Relaxed structures: R-3 BiI3(01-12) on F-43m InP(111)A

2 cells of BiI3(01-12) on 8 of InP(111)A, with [01-1-1] along [10-1]; the film is strained by +1.2% and −4.6% in the plane and +1.6% along its normal. The learned potential PET-MAD placed the film on the substrate, for up to three pairs of terminations. DFT then relaxed up to 6 Å on each side of the interface, with the rest of the substrate held and the rest of the film rigid, and the same atoms of each slab alone.

The interface (16 Bi, 48 I, 56 In and 56 P atoms), relaxed in r2SCAN+rVV10:
176
Lattice="8.3241 0 0 0 14.4177 0 0 0 60.48" pbc="T T F"
P 4.209 2.432 7.686
P 8.28 2.431 7.683
P 6.242 5.951 7.683
P 0.047 9.64 7.686
P 4.118 9.639 7.683
P 2.08 13.16 7.683
In 0.385 0.223 8.784
In 3.786 0.215 8.777
In 2.081 3.165 8.783
In 6.245 3.604 8.759
In 4.547 7.432 8.784
In 7.949 7.424 8.777
In 6.243 10.374 8.783
In 2.083 10.813 8.759
P 2.083 3.626 11.293
P 6.245 3.603 11.32
P 0.02 7.197 11.293
P 4.144 7.197 11.294
P 2.083 10.812 11.32
P 6.245 10.835 11.293
P 4.182 14.406 11.293
P 8.306 14.406 11.294
In 6.243 1.217 12.144
In 4.178 4.798 12.144
In 8.311 4.798 12.144
In 2.081 8.426 12.144
In 0.016 12.007 12.144
In 4.149 12.007 12.144
In 2.082 1.201 12.159
In 6.244 8.41 12.159
P 2.081 1.202 14.7
P 6.243 1.202 14.7
P 0 4.806 14.7
P 4.162 4.806 14.7
P 2.081 8.41 14.7
P 6.243 8.41 14.7
P 0 12.015 14.7
P 4.162 12.015 14.7
In 0 2.403 15.549
In 4.162 2.403 15.549
In 2.081 6.007 15.549
In 6.243 6.007 15.549
In 0 9.612 15.549
In 4.162 9.612 15.549
In 2.081 13.216 15.549
In 6.243 13.216 15.549
P 0 2.403 18.098
P 4.162 2.403 18.098
P 2.081 6.007 18.098
P 6.243 6.007 18.098
P 0 9.612 18.098
P 4.162 9.612 18.098
P 2.081 13.216 18.098
P 6.243 13.216 18.098
In 0 0 18.948
In 4.162 0 18.948
In 2.081 3.604 18.948
In 6.243 3.604 18.948
In 0 7.209 18.948
In 4.162 7.209 18.948
In 2.081 10.813 18.948
In 6.243 10.813 18.948
P 0 0 21.496
P 4.162 0 21.496
P 2.081 3.604 21.496
P 6.243 3.604 21.496
P 0 7.209 21.496
P 4.162 7.209 21.496
P 2.081 10.813 21.496
P 6.243 10.813 21.496
In 2.081 1.202 22.346
In 6.243 1.202 22.346
In 0 4.806 22.346
In 4.162 4.806 22.346
In 2.081 8.41 22.346
In 6.243 8.41 22.346
In 0 12.015 22.346
In 4.162 12.015 22.346
P 2.081 1.202 24.895
P 6.243 1.202 24.895
P 0 4.806 24.895
P 4.162 4.806 24.895
P 2.081 8.41 24.895
P 6.243 8.41 24.895
P 0 12.015 24.895
P 4.162 12.015 24.895
In 4.17 2.399 25.741
In 8.314 2.404 25.714
In 2.077 6.013 25.682
In 6.237 6.022 25.8
In 4.173 9.588 25.768
In 8.322 9.6 25.752
In 2.077 13.221 25.756
In 6.246 13.214 25.766
P 8.246 2.302 28.249
P 1.904 6.015 28.186
P 4.177 2.386 28.308
P 4.163 9.44 28.336
P 0.006 9.577 28.306
P 2.02 13.241 28.314
P 6.229 13.189 28.329
P 6.151 6.093 28.381
In 1.999 3.587 28.804
In 2.123 10.805 28.988
In 6.27 3.662 29.057
In 6.213 10.758 29.073
In 4.132 14.379 29.147
In 3.927 7.021 29.342
In 8.265 7.238 29.367
In 8.268 14.361 29.382
P 0.183 0.953 31.619
I 2.457 3.957 31.645
I 2.846 10.771 31.647
P 3.231 6.405 31.834
I 6.968 11.03 31.818
I 4.484 0.16 31.908
I 6.504 4.184 31.872
Bi 0.582 6.716 32.249
Bi 1.364 13.628 32.955
I 5.494 7.657 33.938
I 1.261 8.796 34.364
I 1.959 1.58 34.662
Bi 7.393 2.514 34.918
Bi 6.832 9.976 34.971
I 7.454 13.22 35.146
I 0.347 4.975 35.601
I 4.711 3.954 35.78
I 4.104 11.197 35.893
I 3.15 0.382 37.764
I 7.436 1.641 37.803
I 3.15 7.59 37.764
I 7.436 8.849 37.803
Bi 4.742 2.841 38.681
Bi 4.742 10.05 38.681
I 2.007 4.002 39.587
I 2.007 11.211 39.587
I 6.281 5.286 39.702
I 6.281 12.495 39.702
Bi 3.547 6.446 40.606
Bi 3.547 13.655 40.606
I 0.86 0.459 41.493
I 5.133 1.702 41.528
I 0.86 7.667 41.493
I 5.133 8.911 41.528
I 7.956 3.986 43.399
I 3.918 5.245 43.438
I 7.956 11.195 43.399
I 3.918 12.454 43.438
Bi 1.224 6.445 44.316
Bi 1.224 13.654 44.316
I 6.814 0.398 45.222
I 6.814 7.607 45.222
I 2.763 1.682 45.337
I 2.763 8.891 45.337
Bi 0.03 2.841 46.242
Bi 0.03 10.05 46.242
I 5.666 4.063 47.128
I 5.666 11.272 47.128
I 1.615 5.307 47.163
I 1.615 12.516 47.163
I 4.401 0.423 48.996
I 4.401 7.632 48.996
I 0.382 1.627 49.051
I 0.382 8.836 49.051
Bi 6.114 2.997 49.997
Bi 6.114 10.206 49.997
I 3.269 4.018 50.765
I 3.269 11.227 50.765
I 7.549 5.359 50.961
I 7.549 12.568 50.961
Bi 4.508 6.635 51.738
Bi 4.508 13.844 51.738
I 2.043 0.441 52.734
I 2.043 7.65 52.734
I 6.33 1.754 52.811
I 6.33 8.963 52.811

The strained slab of R-3 BiI3(01-12) alone (16 Bi and 48 I atoms), relaxed in r2SCAN+rVV10:
64
Lattice="8.3241 0 0 0 14.4177 0 0 0 34.56" pbc="T T F"
I 6.621 3.991 6.941
I 6.622 11.2 6.941
I 2.557 5.29 6.977
I 2.557 12.499 6.977
Bi 0.103 6.327 7.997
Bi 0.104 13.536 7.997
I 5.404 0.389 8.776
I 5.403 7.598 8.776
I 1.366 1.719 8.953
I 1.366 8.928 8.953
Bi 6.851 2.744 9.738
Bi 6.85 9.953 9.738
I 4.264 4.121 10.691
I 0.247 5.324 10.714
I 4.264 11.33 10.691
I 0.247 12.533 10.714
I 3.022 0.439 12.577
I 7.309 1.698 12.616
I 3.022 7.648 12.577
I 7.309 8.907 12.616
Bi 4.614 2.898 13.495
Bi 4.614 10.107 13.495
I 1.88 4.06 14.401
I 1.88 11.269 14.401
I 6.153 5.344 14.515
I 6.153 12.553 14.515
Bi 3.42 6.504 15.42
Bi 3.42 13.713 15.42
I 0.732 0.516 16.306
I 5.005 1.76 16.341
I 0.732 7.725 16.306
I 5.005 8.969 16.341
I 7.828 4.044 18.213
I 7.828 11.253 18.213
I 3.791 5.303 18.251
I 3.791 12.512 18.251
Bi 1.096 6.503 19.13
Bi 1.096 13.712 19.13
I 6.686 0.456 20.036
I 6.686 7.665 20.036
I 2.635 1.74 20.151
I 2.635 8.948 20.151
Bi 8.226 2.899 21.055
Bi 8.226 10.108 21.055
I 5.538 4.121 21.941
I 5.538 11.33 21.941
I 1.487 5.364 21.976
I 1.487 12.573 21.976
I 4.273 0.481 23.81
I 4.273 7.69 23.81
I 0.254 1.685 23.864
I 0.254 8.894 23.864
Bi 5.986 3.055 24.81
Bi 5.986 10.264 24.81
I 3.141 4.076 25.578
I 3.141 11.284 25.578
I 7.421 5.417 25.774
I 7.421 12.626 25.774
Bi 4.381 6.692 26.551
Bi 4.381 13.901 26.551
I 1.916 0.499 27.548
I 1.916 7.707 27.548
I 6.203 1.812 27.624
I 6.203 9.021 27.624

The interface (16 Bi, 48 I, 56 In and 56 P atoms), relaxed in r2SCAN+rVV10:
176
Lattice="8.3241 0 0 0 14.4177 0 0 0 61.44" pbc="T T F"
P 4.209 2.432 6.873
P 8.28 2.431 6.87
P 6.242 5.951 6.869
P 0.047 9.64 6.873
P 4.118 9.639 6.87
P 2.08 13.16 6.869
In 6.245 3.604 7.945
In 2.083 10.813 7.945
In 0.385 0.223 7.97
In 3.786 0.215 7.963
In 2.081 3.165 7.969
In 4.547 7.432 7.97
In 7.949 7.424 7.963
In 6.243 10.374 7.969
P 2.083 3.626 10.48
P 6.245 3.603 10.507
P 0.02 7.197 10.479
P 4.144 7.197 10.48
P 2.083 10.812 10.507
P 6.245 10.835 10.48
P 4.182 14.406 10.479
P 8.306 14.406 10.48
In 2.082 1.201 11.345
In 6.243 1.217 11.33
In 4.178 4.798 11.33
In 8.311 4.798 11.33
In 2.081 8.426 11.33
In 6.244 8.41 11.345
In 0.016 12.007 11.33
In 4.149 12.007 11.33
P 2.081 1.202 13.886
P 6.243 1.202 13.886
P 0 4.806 13.886
P 4.162 4.806 13.886
P 2.081 8.41 13.886
P 6.243 8.41 13.886
P 0 12.015 13.886
P 4.162 12.015 13.886
In 0 2.403 14.736
In 4.162 2.403 14.736
In 2.081 6.007 14.736
In 6.243 6.007 14.736
In 0 9.612 14.736
In 4.162 9.612 14.736
In 2.081 13.216 14.736
In 6.243 13.216 14.736
P 0 2.403 17.284
P 4.162 2.403 17.284
P 2.081 6.007 17.284
P 6.243 6.007 17.284
P 0 9.612 17.284
P 4.162 9.612 17.284
P 2.081 13.216 17.284
P 6.243 13.216 17.284
In 0 0 18.134
In 4.162 0 18.134
In 2.081 3.604 18.134
In 6.243 3.604 18.134
In 0 7.209 18.134
In 4.162 7.209 18.134
In 2.081 10.813 18.134
In 6.243 10.813 18.134
P 0 0 20.683
P 4.162 0 20.683
P 2.081 3.604 20.683
P 6.243 3.604 20.683
P 0 7.209 20.683
P 4.162 7.209 20.683
P 2.081 10.813 20.683
P 6.243 10.813 20.683
In 2.081 1.202 21.532
In 6.243 1.202 21.532
In 0 4.806 21.532
In 4.162 4.806 21.532
In 2.081 8.41 21.532
In 6.243 8.41 21.532
In 0 12.015 21.532
In 4.162 12.015 21.532
P 2.081 1.202 24.081
P 6.243 1.202 24.081
P 0 4.806 24.081
P 4.162 4.806 24.081
P 2.081 8.41 24.081
P 6.243 8.41 24.081
P 0 12.015 24.081
P 4.162 12.015 24.081
In 0.004 2.404 24.817
In 0 9.612 24.823
In 4.159 9.617 24.849
In 4.17 2.398 24.927
In 6.245 5.977 24.979
In 2.055 13.233 25.002
In 6.244 13.195 25.02
In 2.085 6.033 25.064
P 0.129 2.46 27.287
P 8.3 9.628 27.314
P 4.098 9.665 27.343
P 4.249 2.363 27.472
P 6.236 5.838 27.564
P 1.828 13.331 27.615
P 2.144 6.184 27.737
P 6.175 13.103 27.654
In 2.022 10.856 28.118
In 2.175 3.667 28.156
In 4.046 14.361 28.278
In 8.171 7.314 28.354
In 6.214 10.589 28.397
In 8.01 0.267 28.522
In 6.398 3.394 28.452
In 4.402 7.392 28.501
P 6.276 8.531 30.063
P 7.262 1.951 30.419
I 1.875 10.241 30.807
I 2.358 3.199 30.866
I 3.734 13.794 31.19
I 3.246 6.694 31.958
Bi 5.263 2 32.079
Bi 4.962 9.237 32.274
I 6.768 11.671 33.016
I 6.713 4.524 33.13
I 2.684 10.401 34.424
I 2.781 3.101 34.468
I 6.34 0.843 34.74
Bi 4.25 5.566 34.677
I 6.282 8.159 34.71
Bi 4.395 12.756 34.748
I 1.757 14.15 35.617
I 1.634 6.959 35.694
I 0.547 3.451 37.574
I 4.833 4.71 37.612
I 0.547 10.66 37.574
I 4.833 11.919 37.612
Bi 2.139 5.91 38.491
Bi 2.139 13.119 38.491
I 7.729 7.072 39.397
I 7.729 14.28 39.397
I 3.678 1.147 39.512
I 3.678 8.355 39.512
Bi 0.944 2.306 40.416
Bi 0.944 9.515 40.416
I 6.581 3.528 41.303
I 2.53 4.772 41.338
I 6.581 10.737 41.303
I 2.53 11.98 41.338
I 1.315 1.105 43.248
I 5.353 7.055 43.209
I 1.315 8.314 43.248
I 5.353 14.264 43.209
Bi 6.945 2.306 44.126
Bi 6.945 9.514 44.126
I 4.21 3.467 45.032
I 4.21 10.676 45.032
I 0.16 4.751 45.147
I 0.16 11.96 45.147
Bi 5.75 5.911 46.051
Bi 5.75 13.12 46.051
I 3.063 7.132 46.938
I 3.063 14.341 46.938
I 7.336 1.167 46.973
I 7.336 8.376 46.973
I 1.826 3.4 48.813
I 1.826 10.609 48.813
I 6.074 4.684 48.877
I 6.074 11.893 48.877
Bi 3.308 5.776 49.7
Bi 3.308 12.985 49.7
I 0.648 7.039 50.676
I 0.648 14.248 50.676
I 4.921 1.135 50.868
I 4.921 8.343 50.868
Bi 2.368 2.132 51.894
Bi 2.368 9.341 51.894
I 3.791 4.766 52.585
I 3.791 11.975 52.585
I 2.443 1.144 54.559
I 2.443 8.352 54.559

The strained slab of R-3 BiI3(01-12) alone (16 Bi and 48 I atoms), relaxed in r2SCAN+rVV10:
64
Lattice="8.3241 0 0 0 14.4177 0 0 0 38.4" pbc="T T F"
I 5.228 3.417 6.923
I 5.229 10.624 6.923
I 3.927 7.005 8.886
I 3.926 14.216 8.886
Bi 5.347 2.42 9.571
Bi 5.347 9.627 9.57
I 2.821 3.424 10.608
I 2.822 10.631 10.609
I 7.092 4.723 10.766
I 7.092 11.93 10.766
Bi 4.449 5.995 11.769
Bi 4.449 13.203 11.769
I 5.939 1.155 12.642
I 1.685 7.075 12.595
I 5.939 8.364 12.642
I 1.685 14.284 12.595
I 0.422 3.389 14.5
I 4.708 4.648 14.539
I 0.422 10.598 14.5
I 4.708 11.857 14.539
Bi 2.014 5.848 15.417
Bi 2.014 13.057 15.417
I 7.603 7.009 16.323
I 7.603 14.218 16.323
I 3.553 1.084 16.438
I 3.553 8.293 16.438
Bi 0.819 2.244 17.342
Bi 0.819 9.453 17.342
I 6.456 3.466 18.229
I 6.456 10.674 18.229
I 2.405 4.709 18.264
I 2.405 11.918 18.264
I 5.228 6.993 20.135
I 5.228 14.202 20.135
I 1.19 1.043 20.174
I 1.19 8.252 20.174
Bi 6.82 2.243 21.053
Bi 6.82 9.452 21.053
I 4.085 3.405 21.959
I 4.085 10.614 21.959
I 0.035 4.689 22.073
I 0.035 11.898 22.073
Bi 5.625 5.848 22.978
Bi 5.625 13.057 22.978
I 7.211 1.105 23.899
I 2.938 7.07 23.864
I 7.211 8.314 23.899
I 2.938 14.279 23.864
I 1.701 3.338 25.739
I 1.701 10.547 25.739
I 5.949 4.622 25.803
I 5.949 11.831 25.803
Bi 3.183 5.714 26.627
Bi 3.183 12.923 26.627
I 0.523 6.976 27.602
I 0.523 14.185 27.602
I 4.796 1.072 27.794
I 4.796 8.281 27.794
Bi 2.243 2.069 28.821
Bi 2.243 9.278 28.821
I 3.666 4.704 29.512
I 3.666 11.913 29.512
I 2.318 1.081 31.485
I 2.318 8.29 31.485
